Relaxed point defects in SnTe5MgCa3 (P3m1)

Each is one defect in a periodic cell, named by the atoms that it adds and removes. Nearby atoms may have rearranged, and its site needn't be the most stable one. Unless it was free, the lattice is the bulk crystal's, which may come from another functional.

One interstitial H atom (Ca21HMg7Sn7Te35, charge +1), loosely relaxed in r2SCAN+rVV10:
71
Lattice="8.9861 7.7822 0 -2.2465 11.6732 0 0 0 18.6708" pbc="T T T"
Sn 4.489 15.583 0.015
Te 2.276 6.526 1.574
Te 6.746 6.491 1.593
Te 0.049 10.42 1.586
Te 4.611 10.432 1.573
Te 2.197 14.287 1.593
Te 6.786 14.301 1.562
Te -0.097 2.517 1.678
H 7.168 10.139 1.914
Mg 2.295 6.473 4.216
Mg 6.788 6.471 4.234
Mg 0.028 10.346 4.226
Mg 4.501 10.353 4.218
Mg 6.765 14.235 4.205
Mg 2.305 14.266 4.229
Mg 0.072 2.573 4.347
Te 0.04 5.19 5.52
Te 4.532 5.18 5.516
Te 2.278 9.062 5.512
Te 6.766 9.065 5.522
Te 0.063 12.946 5.526
Te 4.532 12.951 5.51
Te 6.778 16.833 5.506
Ca 2.288 3.888 7.545
Ca 0.029 7.774 7.547
Ca 4.525 7.775 7.542
Ca -2.215 11.656 7.54
Ca 2.286 11.663 7.55
Ca 6.768 11.666 7.543
Ca 4.528 15.553 7.54
Te 0.032 2.586 9.239
Te 2.279 6.483 9.246
Te 6.767 6.478 9.245
Te 0.03 10.37 9.249
Te 2.28 14.263 9.249
Te 6.768 14.261 9.25
Te 4.526 10.366 9.251
Ca 0.025 5.187 11.19
Ca 4.514 5.184 11.187
Ca 2.271 9.08 11.191
Ca 6.771 9.077 11.191
Ca 0.022 12.967 11.194
Ca 4.518 12.967 11.196
Ca 6.756 16.861 11.191
Te 2.265 3.894 12.918
Te 0.02 7.792 12.911
Te 4.517 7.777 12.913
Te -2.227 11.667 12.929
Te 2.269 11.672 12.924
Te 6.766 11.67 12.922
Te 4.503 15.568 12.929
Ca 2.261 6.52 14.825
Ca 6.74 6.498 14.85
Ca 4.51 10.365 14.84
Ca 2.237 14.267 14.833
Ca 6.76 14.292 14.812
Ca 0.031 2.587 14.85
Ca 0.014 10.381 14.862
Te 0.017 5.221 16.566
Te 4.453 5.175 16.625
Te 2.267 9.094 16.599
Te 6.759 9.092 16.594
Te 0.03 12.971 16.621
Te 4.52 12.987 16.576
Te 6.721 16.864 16.605
Sn 6.712 11.856 18.337
Sn 2.329 4.025 18.441
Sn 6.741 19.366 18.516
Sn 0.041 7.858 18.613
Sn 4.505 7.859 18.611
Sn 2.263 11.702 18.585

One interstitial H atom (Ca21HMg7Sn7Te35, charge -1), loosely relaxed in r2SCAN+rVV10:
71
Lattice="8.9861 7.7822 0 -2.2465 11.6732 0 0 0 18.6708" pbc="T T T"
Te 0.027 2.655 1.524
Te 6.701 6.455 1.52
Te 0.081 10.334 1.536
Te 2.271 6.48 1.576
Te 4.53 10.381 1.569
Te 2.27 14.245 1.574
Te 6.754 14.278 1.57
H 8.943 7.774 3.881
Mg 0.005 1.944 4.068
Mg 7.32 6.84 4.055
Mg -0.587 10.724 4.06
Mg 2.234 6.489 4.238
Mg 4.378 10.363 4.215
Mg 6.794 14.194 4.218
Mg 2.267 14.369 4.221
Te 0.013 5.125 5.472
Te 4.528 5.242 5.474
Te 2.173 9.095 5.474
Te 4.486 12.973 5.484
Te 6.639 9.145 5.603
Te 0.102 13.02 5.622
Te 6.723 16.756 5.6
Ca 2.264 3.943 7.465
Ca 0.026 7.742 7.461
Ca 4.433 7.778 7.465
Ca 8.98 7.783 7.541
Ca 2.264 11.627 7.5
Ca 6.762 11.715 7.496
Ca 4.436 15.572 7.496
Te 0.011 2.607 9.222
Te 2.24 6.485 9.245
Te 6.716 6.492 9.224
Te -0.001 10.357 9.224
Te 4.506 10.376 9.226
Te 2.232 14.254 9.227
Te 6.729 14.282 9.222
Ca -0.01 5.188 11.162
Ca 4.489 5.181 11.161
Ca 2.247 9.079 11.162
Ca 6.738 9.081 11.153
Ca -0.001 12.964 11.154
Ca 4.49 12.97 11.153
Ca 6.731 16.859 11.152
Te 2.242 3.885 12.883
Te -0.007 7.781 12.883
Te 4.496 7.778 12.883
Te 8.982 7.779 12.872
Te 2.247 11.668 12.885
Te 6.737 11.669 12.885
Te 4.488 15.562 12.886
Ca 0.003 2.586 14.834
Ca 2.245 6.484 14.825
Ca 6.744 6.49 14.834
Ca -0.01 10.376 14.832
Ca 4.491 10.367 14.828
Ca 2.24 14.268 14.829
Ca 6.742 14.266 14.828
Te 4.493 12.966 16.544
Te 0.005 5.182 16.553
Te 4.498 5.192 16.553
Te 2.237 9.076 16.551
Te 6.736 9.087 16.555
Te 0.01 12.965 16.555
Te 6.734 16.848 16.555
Sn 4.504 15.551 18.549
Sn 2.294 3.905 18.567
Sn 0.013 7.752 18.568
Sn 4.476 7.809 18.562
Sn -2.231 11.674 18.598
Sn 2.272 11.681 18.554
Sn 6.745 11.688 18.554
